Relaxed surfaces of DyPtIn (P-62m)

Miller indices refer to the conventional cell with roughly a = 7.6 Å, c = 3.9 Å. A slab's termination, or an adsorbate's site, needn't be the most stable one. Unless it was free, the lattice is the bulk crystal's, which may come from another functional.

A (11-21) slab (12 Dy, 12 In and 12 Pt atoms), relaxed in r2SCAN with the first 18 atoms held:
36
Lattice="8.5387 0 0 -1.6785 8.3721 0 0 0 24.8105" pbc="T T F"
Pt 5.997 0.371 10.376
Pt -0.815 5.953 10.376
Dy 6.223 3.359 10.629
Dy 2.07 6.762 10.629
In 3.477 1.531 11.08
In 0.818 3.711 11.08
Dy 0.343 0.419 11.222
Pt 3.454 4.216 11.729
In 5.205 6.352 11.673
Pt 7.724 2.479 13.082
Pt 0.912 8.06 13.082
Dy 5.476 0.497 13.335
Dy -0.589 5.467 13.335
In 5.205 3.639 13.786
In 2.545 5.818 13.786
Dy 2.07 2.527 13.928
In 0.072 0.087 14.379
Pt 5.182 6.324 14.435
Pt 6.03 3.65 7.951
Pt 2.393 6.63 7.951
Dy 4.443 1.149 8.094
Dy 0.254 4.582 8.094
In 7.702 1.447 8.164
In -0.096 7.836 8.164
Dy 5.392 6.58 8.617
In 3.418 4.171 8.799
Pt 1.69 2.062 9.004
Pt 4.36 1.84 15.809
Pt 0.947 4.637 15.809
Dy 7.306 2.626 15.98
Dy 1.138 7.679 15.98
Dy 3.814 4.655 16.473
In 6.964 5.863 16.672
In 4.38 7.981 16.672
Pt 0.206 0.251 17.013
In 1.873 2.286 17.22

A (11-21) slab (12 Dy, 12 In and 12 Pt atoms), relaxed in r2SCAN with the first 18 atoms held:
36
Lattice="8.5387 0 0 -1.6785 8.3721 0 0 0 24.8105" pbc="T T F"
Pt 6.03 3.65 6.701
Pt 2.393 6.63 6.701
Dy 4.443 1.149 6.844
Dy 0.254 4.582 6.844
In 7.702 1.447 6.914
In -0.096 7.836 6.914
Dy 5.392 6.58 7.367
In 3.418 4.171 7.549
Pt 1.69 2.062 7.754
Pt 5.997 0.371 9.126
Pt -0.815 5.953 9.126
Dy 6.223 3.359 9.379
Dy 2.07 6.762 9.379
In 3.477 1.531 9.83
In 0.818 3.711 9.83
Dy 0.343 0.419 9.972
In 5.205 6.352 10.423
Pt 3.454 4.216 10.479
Pt 7.749 2.499 11.862
Pt 0.927 8.089 11.862
Dy 5.481 0.522 12.113
Dy -0.566 5.476 12.113
In 5.246 3.659 12.504
In 2.556 5.863 12.504
Dy 2.107 2.572 12.627
In 0.052 0.064 13.042
Pt 5.182 6.324 13.196
Pt 4.375 1.865 14.543
Pt 0.968 4.656 14.543
Dy 7.326 2.631 14.721
Dy 1.139 7.701 14.721
Dy 3.828 4.671 15.202
In 6.976 5.874 15.424
In 4.388 7.995 15.424
Pt 0.215 0.262 15.7
In 1.883 2.297 15.93

A (11-21) slab (12 Dy, 12 In and 12 Pt atoms), relaxed in r2SCAN with the first 18 atoms held:
36
Lattice="8.5387 0 0 -1.6785 8.3721 0 0 0 24.8105" pbc="T T F"
In 1.873 2.286 6.341
Pt 0.206 0.251 6.547
In 6.964 5.863 6.888
In 4.38 7.981 6.888
Dy 3.814 4.655 7.087
Dy 7.306 2.626 7.58
Dy 1.138 7.679 7.58
Pt 4.36 1.84 7.751
Pt 0.947 4.637 7.751
Pt 5.182 6.324 9.126
In 0.072 0.087 9.182
Dy 2.07 2.527 9.632
In 5.205 3.639 9.774
In 2.545 5.818 9.774
Dy 5.476 0.497 10.226
Dy -0.589 5.467 10.226
Pt 7.724 2.479 10.479
Pt 0.912 8.06 10.479
Pt 3.441 4.199 11.826
In 5.181 6.323 11.864
Dy 0.323 0.394 12.381
In 3.436 1.532 12.46
In 0.827 3.67 12.46
Dy 6.207 3.327 12.903
Dy 2.042 6.739 12.903
Pt 5.964 0.343 13.214
Pt -0.836 5.915 13.214
Pt 1.663 2.029 14.565
In 3.395 4.143 14.75
Dy 5.363 6.545 14.939
In 7.671 1.418 15.411
In -0.118 7.8 15.411
Dy 4.409 1.128 15.465
Dy 0.239 4.545 15.465
Pt 6.009 3.622 15.589
Pt 2.371 6.604 15.589

A (11-21) slab with H added as an adsorbate (12 Dy, 1 H, 12 In and 12 Pt atoms), relaxed in r2SCAN with the first 18 atoms held:
37
Lattice="8.5387 0 0 -1.6785 8.3721 0 0 0 24.8105" pbc="T T F"
Pt 6.03 3.65 6.701
Pt 2.393 6.63 6.701
Dy 4.443 1.149 6.844
Dy 0.254 4.582 6.844
In 7.702 1.447 6.914
In -0.096 7.836 6.914
Dy 5.392 6.58 7.367
In 3.418 4.171 7.549
Pt 1.69 2.062 7.754
Pt 5.997 0.371 9.126
Pt -0.815 5.953 9.126
Dy 6.223 3.359 9.379
Dy 2.07 6.762 9.379
In 3.477 1.531 9.83
In 0.818 3.711 9.83
Dy 0.343 0.419 9.972
In 5.205 6.352 10.423
Pt 3.454 4.216 10.479
Pt 7.75 2.5 11.854
Pt 0.935 8.08 11.875
Dy 5.489 0.521 12.113
Dy -0.554 5.479 12.121
In 5.245 3.652 12.493
In 2.597 5.857 12.535
Dy 2.096 2.572 12.62
In 0.042 0.107 13.044
Pt 5.243 6.307 13.206
Pt 4.322 1.779 14.493
Pt 0.949 4.63 14.515
Dy 1.116 7.642 14.735
Dy 7.239 2.654 14.768
Dy 3.888 4.593 15.221
In 7.033 5.859 15.401
In 4.35 7.945 15.406
Pt 0.159 0.227 15.702
In 1.829 2.259 15.887
H 6.023 4.21 16.005

A (11-21) slab with H added as an adsorbate (12 Dy, 1 H, 12 In and 12 Pt atoms), relaxed in r2SCAN with the first 18 atoms held:
37
Lattice="8.5387 0 0 -1.6785 8.3721 0 0 0 24.8105" pbc="T T F"
In 1.873 2.286 6.341
Pt 0.206 0.251 6.547
In 6.964 5.863 6.888
In 4.38 7.981 6.888
Dy 3.814 4.655 7.087
Dy 7.306 2.626 7.58
Dy 1.138 7.679 7.58
Pt 4.36 1.84 7.751
Pt 0.947 4.637 7.751
Pt 5.182 6.324 9.126
In 0.072 0.087 9.182
Dy 2.07 2.527 9.632
In 5.205 3.639 9.774
In 2.545 5.818 9.774
Dy 5.476 0.497 10.226
Dy -0.589 5.467 10.226
Pt 7.724 2.479 10.479
Pt 0.912 8.06 10.479
Pt 3.433 4.194 11.832
In 5.16 6.333 11.881
Dy 0.338 0.388 12.377
In 3.447 1.526 12.461
In 0.821 3.655 12.464
Dy 6.186 3.354 12.887
Dy 2.033 6.721 12.924
Pt 5.982 0.371 13.19
Pt -0.844 5.921 13.169
Pt 1.718 2.035 14.565
In 3.388 4.175 14.769
Dy 5.355 6.613 15.004
In 7.713 1.503 15.334
Dy 0.267 4.619 15.441
In -0.063 7.799 15.355
Dy 4.491 1.138 15.495
Pt 6.012 3.687 15.563
Pt 2.462 6.638 15.655
H 3.691 7.569 16.525

A (11-21) slab with H added as an adsorbate (12 Dy, 1 H, 12 In and 12 Pt atoms), relaxed in r2SCAN with the first 18 atoms held:
37
Lattice="8.5387 0 0 -1.6785 8.3721 0 0 0 24.8105" pbc="T T F"
Pt 6.03 3.65 6.701
Pt 2.393 6.63 6.701
Dy 4.443 1.149 6.844
Dy 0.254 4.582 6.844
In 7.702 1.447 6.914
In -0.096 7.836 6.914
Dy 5.392 6.58 7.367
In 3.418 4.171 7.549
Pt 1.69 2.062 7.754
Pt 5.997 0.371 9.126
Pt -0.815 5.953 9.126
Dy 6.223 3.359 9.379
Dy 2.07 6.762 9.379
In 3.477 1.531 9.83
In 0.818 3.711 9.83
Dy 0.343 0.419 9.972
In 5.205 6.352 10.423
Pt 3.454 4.216 10.479
Pt 7.743 2.484 11.823
Pt 0.929 8.088 11.852
Dy 5.469 0.521 12.131
Dy -0.568 5.452 12.152
In 5.237 3.656 12.508
In 2.545 5.855 12.505
Dy 2.097 2.577 12.644
In 0.062 0.055 13.036
Pt 5.17 6.329 13.19
Pt 4.41 1.873 14.557
Pt 0.987 4.725 14.647
Dy 7.399 2.702 14.691
Dy 1.16 7.721 14.752
Dy 3.887 4.711 15.225
In 6.966 5.942 15.427
In 4.455 8.061 15.397
Pt 0.259 0.34 15.685
H 1.944 5.782 15.769
In 1.946 2.335 15.96

A (11-21) slab with H added as an adsorbate (12 Dy, 1 H, 12 In and 12 Pt atoms), relaxed in r2SCAN with the first 18 atoms held:
37
Lattice="8.5387 0 0 -1.6785 8.3721 0 0 0 24.8105" pbc="T T F"
Pt 6.03 3.65 6.701
Pt 2.393 6.63 6.701
Dy 4.443 1.149 6.844
Dy 0.254 4.582 6.844
In 7.702 1.447 6.914
In -0.096 7.836 6.914
Dy 5.392 6.58 7.367
In 3.418 4.171 7.549
Pt 1.69 2.062 7.754
Pt 5.997 0.371 9.126
Pt -0.815 5.953 9.126
Dy 6.223 3.359 9.379
Dy 2.07 6.762 9.379
In 3.477 1.531 9.83
In 0.818 3.711 9.83
Dy 0.343 0.419 9.972
In 5.205 6.352 10.423
Pt 3.454 4.216 10.479
Pt 7.743 2.504 11.837
Pt 0.933 8.084 11.837
Dy 5.48 0.529 12.099
Dy -0.559 5.477 12.099
In 5.246 3.645 12.503
In 2.543 5.86 12.503
Dy 2.099 2.561 12.637
In 0.065 0.079 13.087
Pt 5.174 6.314 13.199
Pt 4.391 1.862 14.561
Pt 0.963 4.672 14.561
Dy 7.362 2.631 14.709
Dy 1.133 7.736 14.709
Dy 3.827 4.67 15.19
In 7.002 5.899 15.377
In 4.408 8.025 15.377
Pt 0.236 0.288 15.822
In 1.91 2.331 15.929
H 0.221 0.27 17.421

A (11-21) slab with CO added as an adsorbate (1 C, 12 Dy, 12 In, 1 O and 12 Pt atoms), relaxed in r2SCAN with the first 18 atoms held:
38
Lattice="8.5387 0 0 -1.6785 8.3721 0 0 0 24.8105" pbc="T T F"
Pt 6.03 3.65 6.701
Pt 2.393 6.63 6.701
Dy 4.443 1.149 6.844
Dy 0.254 4.582 6.844
In 7.702 1.447 6.914
In -0.096 7.836 6.914
Dy 5.392 6.58 7.367
In 3.418 4.171 7.549
Pt 1.69 2.062 7.754
Pt 5.997 0.371 9.126
Pt -0.815 5.953 9.126
Dy 6.223 3.359 9.379
Dy 2.07 6.762 9.379
In 3.477 1.531 9.83
In 0.818 3.711 9.83
Dy 0.343 0.419 9.972
In 5.205 6.352 10.423
Pt 3.454 4.216 10.479
Pt 7.751 2.505 11.854
Pt 0.932 8.094 11.855
Dy 5.491 0.529 12.085
Dy -0.56 5.488 12.084
In 5.244 3.649 12.494
In 2.546 5.859 12.494
Dy 2.106 2.572 12.608
In 0.071 0.086 13.168
Pt 5.174 6.315 13.198
Pt 4.347 1.868 14.526
Pt 0.975 4.631 14.529
Dy 7.292 2.663 14.706
Dy 1.175 7.674 14.707
Dy 3.817 4.661 15.191
In 7.037 5.848 15.345
In 4.341 8.046 15.345
In 1.867 2.279 15.841
Pt 0.153 0.2 15.921
C 0.052 0.138 17.795
O -0.011 0.098 18.943

A (11-21) slab with CO added as an adsorbate (1 C, 12 Dy, 12 In, 1 O and 12 Pt atoms), relaxed in r2SCAN with the first 18 atoms held:
38
Lattice="8.5387 0 0 -1.6785 8.3721 0 0 0 24.8105" pbc="T T F"
In 1.873 2.286 6.341
Pt 0.206 0.251 6.547
In 6.964 5.863 6.888
In 4.38 7.981 6.888
Dy 3.814 4.655 7.087
Dy 7.306 2.626 7.58
Dy 1.138 7.679 7.58
Pt 4.36 1.84 7.751
Pt 0.947 4.637 7.751
Pt 5.182 6.324 9.126
In 0.072 0.087 9.182
Dy 2.07 2.527 9.632
In 5.205 3.639 9.774
In 2.545 5.818 9.774
Dy 5.476 0.497 10.226
Dy -0.589 5.467 10.226
Pt 7.724 2.479 10.479
Pt 0.912 8.06 10.479
Pt 3.434 4.193 11.831
In 5.194 6.306 11.871
Dy 0.327 0.384 12.378
In 3.438 1.525 12.466
In 0.818 3.67 12.463
Dy 6.206 3.317 12.886
Dy 2.062 6.725 12.887
Pt 5.979 0.344 13.172
Pt -0.826 5.913 13.251
Pt 1.701 2.089 14.566
In 3.492 4.158 14.76
Dy 5.392 6.622 14.945
In 7.663 1.53 15.303
In -0.039 7.862 15.35
Dy 4.497 1.21 15.456
Dy 0.324 4.588 15.502
Pt 2.437 6.643 15.564
Pt 6.088 3.797 15.853
C 6.282 4.711 17.513
O 6.272 5.097 18.603
